Relaxed structures from a DFT study of Zr in place of Hf at the head-to-tail 90° domain wall on (011) in polar orthorhombic (Pca21) HfO2

They can include metastable forms and reference structures, such as a clean host or a free molecule. Learned potentials proposed many of the starting structures, and made any amorphous part.

The defect with the wall at one place (Hf87O176Zr), relaxed in r2SCAN+rVV10:
264
Lattice="7.1141 5.2312 0 0 10.4624 0 3.5564 -0.0795 39.3342" pbc="T T T"
O 1.452 3.369 0.294
O 1.452 8.6 0.294
O 4.874 3.723 0.764
O 1.611 6.053 0.811
O 4.874 8.954 0.764
O 1.611 11.284 0.811
Hf 6.691 7.95 0.858
Hf 6.691 13.182 0.858
Hf 3.174 2.464 0.955
O 5.045 6.36 0.999
Hf 3.174 7.695 0.955
O 5.045 11.591 0.999
O 6.791 9.683 2.124
O 6.791 14.915 2.124
O 2.96 4.056 2.498
O 2.96 9.287 2.498
Hf 4.843 5.036 2.618
O 7.164 7.095 2.614
Hf 4.843 10.267 2.618
O 7.164 12.326 2.614
Hf 1.337 5.394 2.769
O 3.198 6.654 2.767
Hf 1.337 10.626 2.769
O 3.198 11.885 2.767
O 4.963 8.537 3.864
O 4.963 13.768 3.864
O 1.154 3.8 4.337
O 5.435 5.917 4.349
O 1.154 9.032 4.337
O 5.435 11.148 4.349
Hf 3.006 2.769 4.409
Hf 3.006 8 4.409
O 1.425 1.202 4.617
O 1.425 6.433 4.617
Hf 6.658 7.67 4.558
Hf 6.658 12.901 4.558
O 3.18 4.513 5.625
O 3.18 9.744 5.625
O 3.668 7.137 6.118
O 6.463 9.239 6.122
O 3.668 12.368 6.118
O 6.463 14.47 6.122
Hf 1.206 5.048 6.197
Hf 1.206 10.279 6.197
Hf 4.869 5.383 6.323
Hf 4.869 10.615 6.322
O 6.735 6.613 6.402
O 6.735 11.844 6.402
O 1.385 3.303 7.415
O 1.385 8.534 7.415
O 4.674 3.814 7.895
O 1.887 5.91 7.898
O 4.674 9.046 7.895
O 1.887 11.141 7.898
Hf 6.521 7.995 7.982
Hf 6.521 13.226 7.982
Hf 3.08 2.441 8.104
Hf 3.08 7.672 8.105
O 4.94 6.435 8.181
O 4.94 11.666 8.181
O 6.707 4.488 9.241
O 6.707 9.719 9.241
O 2.897 4.006 9.675
O 7.204 7.114 9.675
O 2.897 9.237 9.675
O 7.205 12.346 9.675
Hf 4.725 5.06 9.762
Hf 4.725 10.291 9.762
Hf 1.303 5.365 9.887
Hf 1.303 10.597 9.888
O 3.131 6.625 9.955
O 3.13 11.857 9.955
O 4.895 3.336 11.019
O 4.895 8.567 11.02
O 1.192 3.771 11.462
O 5.315 5.976 11.454
O 1.192 9.002 11.462
O 5.316 11.207 11.454
Hf 2.97 2.713 11.575
Hf 6.627 7.711 11.644
Hf 2.97 7.944 11.575
Hf 6.627 12.942 11.643
O 1.358 1.149 11.748
O 1.358 6.38 11.748
O 3.161 4.372 13.034
O 3.16 9.603 13.034
O 6.494 4.097 13.092
O 6.495 9.328 13.092
O 3.516 1.781 13.299
O 3.515 7.012 13.3
O 6.592 6.712 13.449
Hf 8.27 10.279 13.358
O 6.592 11.943 13.448
Hf 8.269 15.51 13.358
Hf 4.889 5.357 13.459
Hf 4.89 10.588 13.459
O 1.368 3.328 14.622
O 1.368 8.559 14.622
O 5.06 3.686 15.091
O 8.316 6.01 15.14
O 5.06 8.917 15.09
O 8.316 11.241 15.14
Hf 3.243 2.682 15.186
Hf 3.243 7.913 15.186
O 4.887 6.322 15.327
Hf 6.76 7.655 15.284
O 4.887 11.553 15.326
Hf 6.76 12.887 15.283
O 3.139 4.415 16.451
O 3.139 9.646 16.451
O 6.969 4.015 16.827
O 6.969 9.247 16.827
O 2.76 1.827 16.94
Hf 5.086 4.997 16.946
O 2.76 7.058 16.94
Hf 5.086 10.228 16.946
Hf 8.591 5.355 17.098
O 6.729 6.614 17.096
Hf 8.591 10.586 17.098
O 6.729 11.845 17.096
O 4.962 3.264 18.188
O 4.962 8.495 18.188
O 4.484 5.876 18.675
Hf 6.918 7.963 18.737
O 8.771 8.994 18.665
O 4.484 11.107 18.675
Hf 6.918 13.194 18.736
O 8.771 14.226 18.666
Hf 3.265 2.398 18.885
O 8.497 6.395 18.945
Hf 3.265 7.63 18.884
O 8.497 11.626 18.945
O 6.738 4.478 19.948
O 6.738 9.709 19.948
O 3.461 3.964 20.447
O 6.243 7.102 20.445
O 3.461 9.195 20.448
O 6.242 12.334 20.444
Hf 8.714 5.006 20.525
Hf 8.716 10.236 20.524
Hf 5.048 5.346 20.649
Hf 5.048 10.577 20.649
O 3.181 1.341 20.729
O 3.182 6.572 20.729
O 8.524 8.486 21.725
O 8.525 13.717 21.724
O 5.25 3.782 22.226
O 8.016 5.868 22.225
O 5.251 9.013 22.228
O 8.018 11.098 22.223
Hf 3.393 2.731 22.308
Hf 3.394 7.963 22.307
Hf 6.831 7.624 22.429
Hf 6.83 12.856 22.427
O 4.97 6.401 22.508
O 4.968 11.631 22.508
O 3.193 4.489 23.494
O 3.194 9.719 23.499
O 2.686 1.872 24.007
O 7.037 3.96 24.001
O 2.687 7.104 24.006
O 7.037 9.185 24.009
Hf 5.18 5.01 24.083
Hf 5.18 10.24 24.084
Hf 8.614 5.346 24.21
Hf 8.616 10.575 24.206
O 6.754 6.572 24.291
O 6.756 11.796 24.28
O 4.965 3.258 25.267
O 4.977 8.485 25.278
O 4.475 5.868 25.787
O 8.822 9.013 25.789
O 4.479 11.101 25.788
O 8.829 14.253 25.788
Hf 6.965 7.962 25.866
Zr 6.963 13.186 25.872
Hf 3.284 2.39 25.99
Hf 3.288 7.621 25.988
O 8.538 6.4 26.073
O 8.549 11.621 26.069
O 6.763 4.495 27.064
O 6.763 9.721 27.058
O 3.495 3.952 27.569
Hf 8.752 5.01 27.648
O 6.253 7.108 27.568
O 3.494 9.184 27.57
Hf 8.753 10.236 27.647
O 6.25 12.336 27.579
Hf 5.07 5.349 27.771
Hf 5.069 10.574 27.773
O 3.21 1.336 27.853
O 3.209 6.569 27.853
O 8.549 8.482 28.839
O 8.546 13.714 28.836
O 8.04 5.866 29.347
O 5.278 9.014 29.35
O 8.04 11.097 29.346
Hf 3.423 2.729 29.426
O 5.279 3.784 29.35
Hf 3.421 7.96 29.426
O 4.995 6.401 29.633
Hf 6.856 7.624 29.55
O 4.993 11.63 29.636
Hf 6.857 12.855 29.557
O 3.22 4.483 30.619
O 3.218 9.714 30.619
O 7.06 3.957 31.132
O 9.829 7.102 31.126
O 7.059 9.188 31.13
O 9.827 12.333 31.125
Hf 5.205 5.011 31.205
Hf 5.205 10.241 31.206
Hf 8.642 5.346 31.33
Hf 8.642 10.575 31.33
O 6.781 6.57 31.412
O 6.781 11.8 31.414
O 5.009 3.26 32.411
O 5.008 8.491 32.411
O 4.503 5.868 32.903
O 8.837 9.01 32.903
O 4.502 11.099 32.904
O 8.838 14.242 32.904
Hf 6.991 7.955 32.988
Hf 6.991 13.186 32.989
Hf 3.314 2.4 33.111
Hf 3.313 7.631 33.111
O 8.567 6.397 33.192
O 8.567 11.628 33.191
O 6.797 4.451 34.242
O 6.796 9.682 34.242
O 3.494 3.964 34.682
O 6.295 7.078 34.681
O 3.495 9.195 34.683
O 6.295 12.309 34.681
Hf 8.78 5.02 34.77
Hf 8.78 10.251 34.77
Hf 5.086 5.327 34.894
Hf 5.086 10.558 34.894
O 3.258 1.353 34.963
O 3.258 6.584 34.963
O 8.604 8.526 36.024
O 8.604 13.757 36.023
O 5.194 3.732 36.469
O 8.18 5.935 36.461
O 5.194 8.963 36.469
O 8.18 11.166 36.46
Hf 3.416 2.674 36.581
Hf 3.416 7.905 36.581
Hf 6.872 7.671 36.65
Hf 6.872 12.902 36.65
O 5.026 6.342 36.754
O 5.026 11.573 36.754
O 10.335 9.565 38.037
O 10.335 14.796 38.037
O 7.001 4.056 38.1
O 7.001 9.287 38.1
O 9.976 6.973 38.305
O 9.976 12.204 38.305
Hf 5.226 5.009 38.364
Hf 5.226 10.24 38.365
Hf 8.605 5.317 38.465
O 6.9 6.67 38.456
Hf 8.605 10.548 38.465
O 6.9 11.901 38.456

The defect with the wall at one place (Hf87O176Zr), relaxed in r2SCAN+rVV10:
264
Lattice="7.1141 5.2312 0 0 10.4624 0 3.5564 -0.0795 39.3342" pbc="T T T"
O 1.425 3.362 0.301
O 1.425 8.594 0.301
O 4.846 3.722 0.769
O 1.592 6.044 0.819
O 4.846 8.953 0.769
O 1.593 11.275 0.819
Hf 6.664 7.949 0.864
Hf 6.664 13.18 0.864
Hf 3.147 2.458 0.963
O 5.02 6.357 1.006
Hf 3.147 7.69 0.963
O 5.02 11.588 1.006
O 6.768 9.682 2.129
O 6.768 14.913 2.129
O 2.938 4.05 2.506
O 2.937 9.281 2.507
Hf 4.82 5.032 2.625
O 7.148 7.094 2.618
Hf 4.82 10.263 2.625
O 7.148 12.325 2.619
Hf 1.316 5.39 2.777
O 3.179 6.648 2.776
Hf 1.316 10.621 2.777
O 3.179 11.879 2.776
O 4.945 8.53 3.867
O 4.946 13.761 3.867
O 1.136 3.798 4.345
O 1.136 9.03 4.345
Hf 2.989 2.766 4.416
O 5.424 5.91 4.354
Hf 2.989 7.998 4.415
O 5.423 11.141 4.354
O 1.41 1.199 4.624
O 1.41 6.43 4.624
Hf 6.642 7.664 4.564
Hf 6.642 12.895 4.563
O 3.169 4.513 5.625
O 3.169 9.745 5.626
O 3.666 7.138 6.123
O 6.446 9.23 6.127
O 3.665 12.368 6.125
O 6.446 14.462 6.128
Hf 1.193 5.04 6.204
Hf 1.193 10.272 6.204
Hf 4.858 5.382 6.328
Hf 4.859 10.612 6.329
O 6.726 6.606 6.408
O 6.726 11.837 6.409
O 1.383 3.287 7.403
O 1.382 8.52 7.402
O 4.654 3.818 7.907
O 1.897 5.898 7.902
O 4.655 9.047 7.906
O 1.891 11.132 7.906
Hf 6.514 7.998 7.986
Hf 6.512 13.23 7.984
Hf 3.076 2.427 8.11
Hf 3.075 7.659 8.107
O 4.939 6.435 8.187
O 4.937 11.666 8.188
O 6.712 4.517 9.186
O 6.712 9.751 9.178
O 2.866 3.989 9.686
O 7.22 7.137 9.685
O 2.869 9.22 9.685
O 7.23 12.365 9.673
Hf 4.722 5.046 9.761
Hf 4.724 10.272 9.762
Hf 1.292 5.38 9.887
Hf 1.292 10.613 9.889
O 3.154 6.605 9.968
O 3.152 11.836 9.971
O 4.916 3.286 10.95
O 4.928 8.514 10.953
Hf 2.934 2.765 11.546
O 1.081 3.82 11.467
O 5.435 5.898 11.465
Hf 2.943 7.996 11.545
O 1.094 9.057 11.47
O 5.431 11.123 11.465
O 1.377 6.431 11.749
Hf 6.619 7.657 11.669
Zr 6.614 12.896 11.667
O 1.367 1.205 11.751
O 3.144 4.52 12.736
O 3.146 9.751 12.74
O 3.654 1.908 13.243
O 3.654 7.14 13.245
O 6.412 9.219 13.247
O 6.415 3.998 13.257
Hf 8.27 10.275 13.324
Hf 8.273 15.508 13.327
Hf 4.834 5.384 13.45
O 6.697 6.607 13.53
Hf 4.836 10.611 13.45
O 6.7 11.83 13.537
O 1.36 3.288 14.516
O 1.36 8.519 14.518
O 1.868 0.671 15.025
O 4.628 3.82 15.027
O 1.87 5.901 15.024
O 4.629 9.051 15.028
Hf 6.486 7.996 15.104
Hf 6.486 13.229 15.106
Hf 3.052 2.429 15.228
Hf 3.051 7.66 15.229
O 4.913 6.436 15.311
O 4.911 11.668 15.31
O 6.688 4.519 16.3
O 6.688 9.751 16.297
O 2.848 3.993 16.809
O 7.193 7.138 16.803
O 2.848 9.225 16.809
O 7.193 12.369 16.804
Hf 4.702 5.047 16.884
Hf 4.702 10.279 16.883
Hf 8.38 5.381 17.009
Hf 8.38 10.612 17.007
O 3.126 1.376 17.09
O 3.126 6.607 17.09
O 4.899 3.296 18.089
O 4.899 8.528 18.089
O 5.403 5.905 18.582
O 8.184 9.046 18.581
O 5.404 11.136 18.581
O 8.184 14.277 18.581
Hf 2.916 2.76 18.666
Hf 2.916 7.991 18.666
Hf 6.593 7.668 18.789
Hf 6.593 12.899 18.789
O 8.454 6.433 18.87
O 8.454 11.664 18.869
O 3.11 4.487 19.92
O 3.11 9.718 19.92
O 3.612 1.883 20.359
O 6.412 4 20.361
Hf 8.241 5.056 20.448
O 3.612 7.114 20.359
O 6.413 9.232 20.361
Hf 8.241 10.287 20.447
Hf 4.82 5.363 20.572
O 6.649 6.62 20.641
Hf 4.821 10.594 20.571
O 6.649 11.851 20.641
O 8.417 8.562 21.702
O 8.417 13.793 21.702
O 4.713 3.769 22.147
O 8.842 5.97 22.139
O 4.713 9 22.147
O 8.842 11.201 22.139
Hf 3.035 2.475 22.328
Hf 3.035 7.707 22.328
Hf 6.491 7.941 22.259
Hf 6.491 13.172 22.259
O 4.881 6.378 22.432
O 4.881 11.609 22.432
O 6.686 4.37 23.714
O 6.686 9.601 23.714
O 2.905 4.09 23.78
O 2.905 9.322 23.78
Hf 4.681 5.045 24.042
O 7.045 7.01 23.983
Hf 4.681 10.276 24.042
O 7.045 12.241 23.983
O 3.007 1.474 24.134
Hf 8.415 5.353 24.143
O 3.007 6.705 24.134
Hf 8.416 10.584 24.142
O 4.898 3.327 25.307
O 4.898 8.558 25.307
O 4.743 6.011 25.823
O 8.589 8.909 25.777
O 4.743 11.242 25.823
O 8.589 14.141 25.777
Hf 6.772 7.905 25.871
Hf 6.772 13.137 25.871
Hf 3.176 2.421 25.966
O 8.419 6.315 26.011
Hf 3.176 7.652 25.966
O 8.419 11.546 26.011
O 6.673 4.407 27.138
O 6.672 9.638 27.138
O 3.39 4.013 27.51
O 3.39 9.244 27.51
Hf 8.62 4.992 27.631
O 6.302 7.05 27.627
Hf 8.62 10.223 27.63
O 6.302 12.281 27.627
O 3.152 1.379 27.779
Hf 5.013 5.351 27.782
O 3.152 6.611 27.779
Hf 5.013 10.582 27.782
O 8.502 8.493 28.878
O 8.502 13.724 28.878
O 5.196 3.756 29.349
O 5.196 8.987 29.35
Hf 3.344 2.725 29.421
O 8.03 5.873 29.362
Hf 3.344 7.956 29.421
O 8.03 11.104 29.362
O 4.925 6.388 29.629
Hf 6.806 7.625 29.571
O 4.925 11.62 29.629
Hf 6.806 12.857 29.571
O 3.17 4.468 30.639
O 3.17 9.699 30.639
O 7.001 3.963 31.135
O 9.797 7.093 31.13
O 7.001 9.195 31.135
O 9.797 12.324 31.13
Hf 5.144 5.003 31.209
Hf 5.144 10.235 31.209
Hf 8.596 5.339 31.335
Hf 8.596 10.571 31.335
O 6.729 6.569 31.415
O 6.729 11.8 31.415
O 4.965 3.259 32.428
O 4.965 8.491 32.428
O 4.463 5.866 32.911
O 8.789 9.001 32.908
O 4.463 11.097 32.91
O 8.789 14.232 32.908
Hf 6.943 7.951 32.995
Hf 6.943 13.182 32.995
Hf 3.27 2.396 33.117
Hf 3.27 7.628 33.117
O 8.524 6.391 33.194
O 8.524 11.622 33.194
O 6.757 4.443 34.255
O 6.757 9.674 34.255
O 3.453 3.962 34.688
O 6.26 7.07 34.688
O 3.453 9.193 34.688
O 6.26 12.301 34.688
Hf 8.739 5.016 34.776
Hf 8.739 10.247 34.776
Hf 5.046 5.321 34.9
Hf 5.046 10.552 34.9
O 3.22 1.35 34.968
O 3.22 6.581 34.968
O 8.569 8.523 36.033
O 8.568 13.754 36.032
O 5.156 3.725 36.475
O 8.15 5.932 36.468
O 5.156 8.956 36.475
O 8.15 11.164 36.468
Hf 3.379 2.668 36.588
Hf 3.379 7.899 36.588
Hf 6.837 7.667 36.656
Hf 6.837 12.898 36.656
O 4.992 6.335 36.76
O 4.992 11.566 36.76
O 10.303 9.558 38.048
O 10.303 14.789 38.047
O 6.969 4.053 38.103
O 6.969 9.285 38.103
O 9.949 6.967 38.314
O 9.949 12.198 38.313
Hf 5.194 5.003 38.371
Hf 5.194 10.235 38.371
Hf 8.574 5.313 38.472
O 6.872 6.668 38.462
Hf 8.574 10.544 38.472
O 6.872 11.899 38.462

The defect with the wall at one place (Hf87O176Zr), relaxed in r2SCAN+rVV10:
264
Lattice="7.1141 5.2312 0 0 10.4624 0 3.5564 -0.0795 39.3342" pbc="T T T"
O 1.452 3.371 0.294
O 1.451 8.602 0.294
O 4.877 3.721 0.764
O 1.602 6.057 0.81
O 4.877 8.952 0.764
O 1.602 11.288 0.81
Hf 6.693 7.947 0.86
Hf 6.694 13.178 0.86
Hf 3.174 2.465 0.953
O 5.046 6.358 0.998
Hf 3.174 7.697 0.953
O 5.046 11.589 0.998
O 6.792 9.68 2.126
O 6.792 14.911 2.126
O 2.961 4.057 2.496
O 2.961 9.289 2.496
Hf 4.844 5.035 2.618
O 7.162 7.092 2.616
Hf 4.844 10.267 2.618
O 7.161 12.323 2.616
Hf 1.337 5.394 2.769
O 3.197 6.654 2.764
Hf 1.337 10.625 2.769
O 3.197 11.886 2.764
O 4.962 8.536 3.865
O 4.962 13.767 3.865
O 1.154 3.799 4.336
O 5.433 5.916 4.349
O 1.154 9.03 4.336
O 5.433 11.147 4.349
Hf 3.006 2.768 4.408
Hf 3.006 7.999 4.408
O 1.425 1.2 4.616
O 1.425 6.432 4.616
Hf 6.657 7.669 4.558
Hf 6.658 12.9 4.558
O 3.18 4.511 5.625
O 3.18 9.742 5.626
O 3.668 7.136 6.118
O 6.463 9.238 6.122
O 3.667 12.367 6.118
O 6.463 14.47 6.122
Hf 1.206 5.046 6.197
Hf 1.206 10.278 6.197
Hf 4.868 5.382 6.322
Hf 4.868 10.614 6.322
O 6.735 6.612 6.402
O 6.735 11.843 6.402
O 1.385 3.302 7.414
O 1.385 8.534 7.414
O 4.674 3.813 7.895
O 1.887 5.909 7.897
O 4.674 9.044 7.895
O 1.887 11.14 7.898
Hf 6.521 7.994 7.982
Hf 6.521 13.226 7.982
Hf 3.08 2.439 8.104
Hf 3.08 7.671 8.104
O 4.94 6.434 8.181
O 4.94 11.665 8.181
O 6.707 4.488 9.239
O 6.707 9.719 9.239
O 2.896 4.005 9.675
O 7.204 7.114 9.675
O 2.897 9.236 9.675
O 7.204 12.345 9.675
Hf 4.725 5.059 9.762
Hf 4.725 10.29 9.762
Hf 1.303 5.365 9.887
Hf 1.303 10.596 9.887
O 3.131 6.624 9.955
O 3.131 11.855 9.955
O 4.896 3.334 11.018
O 4.896 8.566 11.02
O 1.19 3.771 11.461
O 5.317 5.974 11.454
O 1.19 9.002 11.46
O 5.319 11.204 11.454
Hf 2.969 2.713 11.574
Hf 6.627 7.709 11.643
Hf 2.969 7.944 11.574
Hf 6.627 12.94 11.644
O 1.358 1.149 11.747
O 1.358 6.38 11.746
O 3.159 4.373 13.029
O 3.159 9.604 13.028
O 6.494 4.093 13.095
O 6.495 9.323 13.098
O 3.52 1.782 13.297
O 3.515 7.012 13.297
O 6.593 6.707 13.448
Hf 8.27 10.281 13.358
O 6.594 11.939 13.449
Hf 8.269 15.511 13.357
Hf 4.888 5.355 13.458
Hf 4.888 10.586 13.457
O 1.369 3.331 14.621
O 1.367 8.562 14.623
O 5.056 3.682 15.092
O 8.335 6.018 15.133
O 5.053 8.913 15.089
O 8.328 11.248 15.138
Hf 3.239 2.676 15.186
Hf 3.239 7.906 15.187
O 4.882 6.318 15.324
Hf 6.757 7.661 15.276
O 4.887 11.55 15.324
Hf 6.758 12.888 15.281
O 3.136 9.641 16.45
O 3.136 4.411 16.452
O 6.966 4.016 16.826
O 6.965 9.254 16.816
O 2.766 1.823 16.943
Hf 5.083 4.996 16.945
O 2.763 7.053 16.945
Hf 5.081 10.229 16.945
Hf 8.59 5.352 17.093
O 6.733 6.609 17.078
Hf 8.589 10.585 17.098
O 6.731 11.848 17.094
O 4.96 3.266 18.192
O 4.951 8.5 18.185
O 4.498 5.88 18.68
Zr 6.912 7.952 18.742
O 8.773 8.996 18.666
O 4.491 11.108 18.68
Hf 6.915 13.192 18.739
O 8.768 14.22 18.668
Hf 3.266 2.394 18.887
O 8.506 6.382 18.943
Hf 3.261 7.626 18.889
O 8.495 11.622 18.948
O 6.738 4.478 19.953
O 6.739 9.714 19.961
O 3.459 3.962 20.453
Hf 8.714 5.001 20.529
O 6.24 7.099 20.463
O 3.461 9.193 20.452
Hf 8.713 10.235 20.53
O 6.242 12.335 20.45
O 3.179 1.339 20.734
Hf 5.046 5.342 20.657
O 3.181 6.569 20.733
Hf 5.046 10.578 20.656
O 8.523 8.483 21.729
O 8.524 13.714 21.73
O 5.25 3.78 22.233
O 8.015 5.864 22.232
O 5.25 9.011 22.235
O 8.017 11.097 22.233
Hf 3.392 2.73 22.312
Hf 3.394 7.961 22.313
Hf 6.831 7.622 22.441
Hf 6.831 12.854 22.435
O 4.967 6.397 22.518
O 4.969 11.63 22.514
O 3.193 4.484 23.504
O 3.193 9.716 23.503
O 2.684 1.871 24.01
O 7.037 3.953 24.013
O 2.685 7.103 24.011
O 7.038 9.185 24.015
Hf 5.18 5.006 24.091
Hf 5.18 10.238 24.09
Hf 8.615 5.345 24.214
Hf 8.615 10.577 24.215
O 6.753 6.568 24.298
O 6.752 11.8 24.296
O 4.978 3.25 25.281
O 4.978 8.482 25.281
O 4.468 5.864 25.789
O 8.823 9.015 25.793
O 4.469 11.095 25.789
O 8.823 14.246 25.792
Hf 6.966 7.961 25.87
Hf 6.966 13.192 25.869
Hf 3.286 2.391 25.994
Hf 3.286 7.622 25.993
O 8.539 6.399 26.076
O 8.538 11.63 26.076
O 6.763 4.486 27.058
O 6.763 9.718 27.059
O 3.494 3.953 27.571
Hf 8.751 5.007 27.649
O 6.254 7.103 27.568
O 3.494 9.184 27.571
Hf 8.751 10.238 27.649
O 6.254 12.335 27.568
Hf 5.071 5.346 27.772
Hf 5.071 10.577 27.772
O 3.209 1.337 27.855
O 3.209 6.568 27.855
O 8.547 8.483 28.84
O 8.547 13.714 28.839
O 5.278 3.783 29.349
O 8.039 5.865 29.347
O 5.278 9.014 29.349
O 8.039 11.097 29.347
Hf 3.422 2.729 29.427
Hf 3.422 7.96 29.427
O 4.995 6.4 29.633
Hf 6.855 7.623 29.551
O 4.995 11.631 29.633
Hf 6.856 12.855 29.551
O 3.219 4.483 30.62
O 3.219 9.714 30.62
O 7.059 3.957 31.131
O 9.829 7.101 31.126
O 7.059 9.188 31.131
O 9.829 12.332 31.126
Hf 5.205 5.01 31.206
Hf 5.205 10.242 31.206
Hf 8.642 5.344 31.33
Hf 8.641 10.576 31.33
O 6.781 6.57 31.412
O 6.781 11.801 31.412
O 5.008 3.26 32.411
O 5.008 8.491 32.411
O 4.503 5.868 32.904
O 8.837 9.01 32.903
O 4.503 11.1 32.904
O 8.837 14.241 32.903
Hf 6.99 7.954 32.988
Hf 6.99 13.186 32.988
Hf 3.313 2.4 33.112
Hf 3.313 7.631 33.111
O 8.566 6.397 33.191
O 8.566 11.628 33.191
O 6.796 4.451 34.241
O 6.796 9.682 34.241
O 3.494 3.964 34.683
O 6.295 7.078 34.681
O 3.494 9.195 34.683
O 6.295 12.309 34.681
Hf 8.779 5.019 34.77
Hf 8.779 10.25 34.77
Hf 5.086 5.327 34.894
Hf 5.086 10.558 34.894
O 3.257 1.352 34.963
O 3.257 6.583 34.963
O 8.603 8.524 36.023
O 8.603 13.756 36.022
O 5.195 3.733 36.469
O 8.177 5.932 36.461
O 5.196 8.964 36.469
O 8.177 11.163 36.461
Hf 3.416 2.675 36.581
Hf 3.416 7.906 36.581
Hf 6.872 7.669 36.651
Hf 6.872 12.901 36.65
O 5.026 6.343 36.754
O 5.026 11.574 36.754
O 10.335 9.568 38.032
O 10.335 14.799 38.031
O 7.002 4.052 38.103
O 7.002 9.283 38.103
O 9.972 6.976 38.304
O 9.972 12.208 38.304
Hf 5.227 5.009 38.364
Hf 5.226 10.24 38.364
Hf 8.606 5.315 38.465
O 6.899 6.666 38.457
Hf 8.606 10.547 38.465
O 6.898 11.897 38.456
